Relaxed structures from a DFT study of SiHCl adsorbed on Si-terminated hexagonal MoSi2(10-11)

They can include metastable forms and reference structures, such as a clean host or a free molecule. Learned potentials proposed many of the starting structures, and made any amorphous part.

A slab (ClHMo18Si43), relaxed in rev-vdW-DF2 with the first 27 atoms held:
63
Lattice="10.3614 0 0 -1.1248 10.3002 0 0 0 22.5" pbc="T T F"
Si 4.466 0.665 6
Si 9.451 2.389 6.018
Si 7.545 4.098 6
Si 2.169 5.822 6.018
Si 0.262 7.532 6
Si 5.248 9.255 6.018
Si 1.502 1.751 6.596
Si 4.58 5.184 6.596
Si 7.659 8.617 6.596
Si 7.383 1.099 7.139
Mo 5.476 2.832 7.148
Si 0.1 4.532 7.139
Mo 8.555 6.265 7.148
Si 3.179 7.965 7.139
Mo 1.273 9.699 7.148
Mo 9.818 0.487 7.717
Mo 2.536 3.92 7.717
Mo 5.614 7.354 7.717
Si 3.408 1.566 8.296
Mo 8.417 3.292 8.287
Si 6.487 4.999 8.296
Mo 1.134 6.726 8.287
Si -0.796 8.433 8.296
Mo 4.213 10.159 8.287
Si 0.491 2.657 8.839
Si 3.57 6.09 8.839
Si 6.649 9.524 8.839
Si 1.394 0.369 9.375
Si 6.372 2.091 9.417
Si 4.461 3.821 9.359
Si 9.438 5.534 9.428
Si 7.546 7.238 9.374
Si 2.165 8.968 9.419
Si 8.772 1.478 10.063
Si 1.482 4.908 10.083
Si 4.564 8.342 10.08
Mo 2.372 2.553 10.508
Mo 5.422 5.989 10.475
Mo 8.5 9.427 10.483
Si 4.264 0.839 10.614
Si 7.348 4.268 10.603
Si 0.058 7.693 10.573
Mo 6.697 0.191 11.138
Mo 9.783 3.618 11.161
Mo 2.489 7.061 11.17
Mo 5.28 3.077 11.646
Mo 8.332 6.492 11.612
Mo 1.038 9.888 11.609
Si 0.278 1.262 11.845
Si 3.389 4.725 11.848
Si 6.465 8.153 11.853
Si 7.694 2.355 12.213
Si 0.361 5.863 12.24
Si 3.457 9.247 12.218
Si 1.428 3.526 12.795
Si 6.291 5.235 12.838
Si 4.555 6.906 12.828
Si 9.357 8.605 12.826
Si 8.733 0.027 12.856
Si 2.819 1.59 12.952
Si 4.754 2.567 14.033
Cl 5.7 1.057 15.148
H 4.321 3.512 15.107

A slab (ClHMo18Si43), relaxed in rev-vdW-DF2 with the first 27 atoms held:
63
Lattice="10.3614 0 0 -1.1248 10.3002 0 0 0 22.5" pbc="T T F"
Si 4.466 0.665 6
Si 9.451 2.389 6.018
Si 7.545 4.098 6
Si 2.169 5.822 6.018
Si 0.262 7.532 6
Si 5.248 9.255 6.018
Si 1.502 1.751 6.596
Si 4.58 5.184 6.596
Si 7.659 8.617 6.596
Si 7.383 1.099 7.139
Mo 5.476 2.832 7.148
Si 0.1 4.532 7.139
Mo 8.555 6.265 7.148
Si 3.179 7.965 7.139
Mo 1.273 9.699 7.148
Mo 9.818 0.487 7.717
Mo 2.536 3.92 7.717
Mo 5.614 7.354 7.717
Si 3.408 1.566 8.296
Mo 8.417 3.292 8.287
Si 6.487 4.999 8.296
Mo 1.134 6.726 8.287
Si -0.796 8.433 8.296
Mo 4.213 10.159 8.287
Si 0.491 2.657 8.839
Si 3.57 6.09 8.839
Si 6.649 9.524 8.839
Si 1.389 0.37 9.355
Si 6.377 2.091 9.43
Si 4.469 3.814 9.359
Si 9.448 5.527 9.426
Si 7.545 7.235 9.375
Si 2.16 8.948 9.403
Si 8.773 1.479 10.064
Si 1.504 4.905 10.079
Si 4.579 8.348 10.094
Si 4.226 0.794 10.547
Mo 2.385 2.542 10.503
Mo 5.426 5.984 10.491
Mo 8.462 9.428 10.5
Si 7.38 4.273 10.588
Si 0.051 7.681 10.562
Mo 6.657 0.238 11.24
Mo 9.835 3.611 11.179
Mo 2.498 7.053 11.164
Mo 8.341 6.486 11.606
Mo 1.007 9.859 11.56
Mo 5.344 3.075 11.672
Si 0.261 1.228 11.844
Si 3.399 4.711 11.853
Si 6.472 8.166 11.885
Si 7.825 2.426 12.234
Si 0.376 5.865 12.234
Si 3.395 9.205 12.237
Si 1.53 3.502 12.839
Si 6.326 5.259 12.828
Si 9.372 8.585 12.819
Si 8.734 0.032 12.91
Si 4.581 6.92 12.854
Si 2.779 1.49 12.954
Si 5.188 1.226 13.333
H 5.334 3.043 13.465
Cl 5.822 1.034 15.305

A slab (ClHMo18Si43), relaxed in rev-vdW-DF2 with the first 27 atoms held:
63
Lattice="10.3614 0 0 -1.1248 10.3002 0 0 0 22.5" pbc="T T F"
Si 4.466 0.665 6
Si 9.451 2.389 6.018
Si 7.545 4.098 6
Si 2.169 5.822 6.018
Si 0.262 7.532 6
Si 5.248 9.255 6.018
Si 1.502 1.751 6.596
Si 4.58 5.184 6.596
Si 7.659 8.617 6.596
Si 7.383 1.099 7.139
Mo 5.476 2.832 7.148
Si 0.1 4.532 7.139
Mo 8.555 6.265 7.148
Si 3.179 7.965 7.139
Mo 1.273 9.699 7.148
Mo 9.818 0.487 7.717
Mo 2.536 3.92 7.717
Mo 5.614 7.354 7.717
Si 3.408 1.566 8.296
Mo 8.417 3.292 8.287
Si 6.487 4.999 8.296
Mo 1.134 6.726 8.287
Si -0.796 8.433 8.296
Mo 4.213 10.159 8.287
Si 0.491 2.657 8.839
Si 3.57 6.09 8.839
Si 6.649 9.524 8.839
Si 1.381 0.389 9.353
Si 6.361 2.099 9.428
Si 4.468 3.804 9.373
Si 9.447 5.536 9.417
Si 7.552 7.238 9.372
Si 2.164 8.959 9.424
Si 8.768 1.475 10.085
Si 1.485 4.91 10.083
Si 4.566 8.347 10.063
Mo 2.343 2.556 10.472
Mo 5.417 5.994 10.485
Mo 8.532 9.418 10.506
Si 4.27 0.838 10.601
Si 7.34 4.258 10.573
Si 0.059 7.707 10.619
Mo 2.491 7.058 11.148
Mo 6.705 0.185 11.163
Mo 9.773 3.628 11.174
Mo 5.254 3.058 11.611
Mo 8.316 6.451 11.601
Mo 1.079 9.948 11.643
Si 3.389 4.719 11.849
Si 6.431 8.126 11.849
Si 0.312 1.293 11.85
Si 7.644 2.426 12.242
Si 0.379 5.813 12.221
Si 3.489 9.233 12.215
Si 8.712 0.086 12.804
Si 3.213 1.8 12.837
Si 1.482 3.473 12.827
Si 6.282 5.167 12.825
Si 4.533 6.894 12.86
Si 8.958 8.449 12.959
Si 0.643 9.221 13.995
H 1.25 8.04 14.688
Cl 1.357 0.227 15.576

A slab (ClHMo18Si43), relaxed in rev-vdW-DF2 with the first 27 atoms held:
63
Lattice="10.3614 0 0 -1.1248 10.3002 0 0 0 22.5" pbc="T T F"
Si 4.466 0.665 6
Si 9.451 2.389 6.018
Si 7.545 4.098 6
Si 2.169 5.822 6.018
Si 0.262 7.532 6
Si 5.248 9.255 6.018
Si 1.502 1.751 6.596
Si 4.58 5.184 6.596
Si 7.659 8.617 6.596
Si 7.383 1.099 7.139
Mo 5.476 2.832 7.148
Si 0.1 4.532 7.139
Mo 8.555 6.265 7.148
Si 3.179 7.965 7.139
Mo 1.273 9.699 7.148
Mo 9.818 0.487 7.717
Mo 2.536 3.92 7.717
Mo 5.614 7.354 7.717
Si 3.408 1.566 8.296
Mo 8.417 3.292 8.287
Si 6.487 4.999 8.296
Mo 1.134 6.726 8.287
Si -0.796 8.433 8.296
Mo 4.213 10.159 8.287
Si 0.491 2.657 8.839
Si 3.57 6.09 8.839
Si 6.649 9.524 8.839
Si 1.393 0.369 9.376
Si 6.368 2.111 9.44
Si 4.454 3.812 9.367
Si 9.436 5.533 9.43
Si 7.549 7.23 9.377
Si 2.163 8.967 9.426
Si 8.77 1.478 10.073
Si 1.486 4.915 10.079
Si 4.572 8.333 10.073
Mo 2.352 2.558 10.476
Mo 5.428 5.974 10.471
Mo 8.507 9.419 10.474
Si 4.275 0.841 10.587
Si 0.07 7.704 10.585
Si 7.345 4.217 10.652
Mo 6.708 0.182 11.125
Mo 9.81 3.632 11.164
Mo 2.505 7.063 11.174
Mo 8.345 6.479 11.618
Mo 1.063 9.916 11.618
Mo 5.247 3.048 11.671
Si 0.311 1.268 11.832
Si 3.385 4.72 11.839
Si 6.475 8.145 11.847
Si 0.392 5.848 12.226
Si 3.483 9.28 12.207
Si 7.816 2.326 12.379
Si 3.153 1.723 12.824
Si 1.497 3.463 12.824
Si 6.259 5.248 12.82
Si 4.543 6.909 12.811
Si 9.387 8.601 12.823
Si 7.636 10.283 12.839
Si 6.105 2.605 13.994
Cl 5.847 0.802 15.07
H 6.389 3.547 15.121

A slab (ClHMo18Si43), relaxed in rev-vdW-DF2 with the first 27 atoms held:
63
Lattice="10.3614 0 0 -1.1248 10.3002 0 0 0 22.5" pbc="T T F"
Si 4.466 0.665 6
Si 9.451 2.389 6.018
Si 7.545 4.098 6
Si 2.169 5.822 6.018
Si 0.262 7.532 6
Si 5.248 9.255 6.018
Si 1.502 1.751 6.596
Si 4.58 5.184 6.596
Si 7.659 8.617 6.596
Si 7.383 1.099 7.139
Mo 5.476 2.832 7.148
Si 0.1 4.532 7.139
Mo 8.555 6.265 7.148
Si 3.179 7.965 7.139
Mo 1.273 9.699 7.148
Mo 9.818 0.487 7.717
Mo 2.536 3.92 7.717
Mo 5.614 7.354 7.717
Si 3.408 1.566 8.296
Mo 8.417 3.292 8.287
Si 6.487 4.999 8.296
Mo 1.134 6.726 8.287
Si -0.796 8.433 8.296
Mo 4.213 10.159 8.287
Si 0.491 2.657 8.839
Si 3.57 6.09 8.839
Si 6.649 9.524 8.839
Si 1.393 0.37 9.374
Si 6.365 2.103 9.42
Si 4.473 3.806 9.37
Si 9.46 5.529 9.417
Si 7.531 7.234 9.364
Si 2.152 8.965 9.429
Si 8.772 1.462 10.074
Si 1.498 4.911 10.068
Si 4.552 8.344 10.075
Mo 2.343 2.558 10.481
Mo 5.432 5.99 10.482
Mo 8.507 9.392 10.519
Si 4.274 0.839 10.581
Si 7.358 4.272 10.576
Si 0.067 7.694 10.62
Mo 6.696 0.201 11.167
Mo 9.779 3.621 11.154
Mo 2.504 7.047 11.177
Mo 5.265 3.05 11.609
Mo 1.067 9.933 11.613
Mo 8.321 6.483 11.659
Si 0.328 1.3 11.835
Si 3.391 4.699 11.832
Si 6.428 8.158 11.807
Si 7.671 2.412 12.223
Si 0.401 5.767 12.21
Si 3.455 9.277 12.235
Si 8.707 0.092 12.803
Si 3.24 1.748 12.823
Si 6.203 5.133 12.825
Si 4.576 6.908 12.839
Si 1.487 3.455 12.857
Si -0.929 8.86 12.917
Si 8.517 6.888 14.079
H 9.583 6.348 14.983
Cl 7.107 7.541 15.485
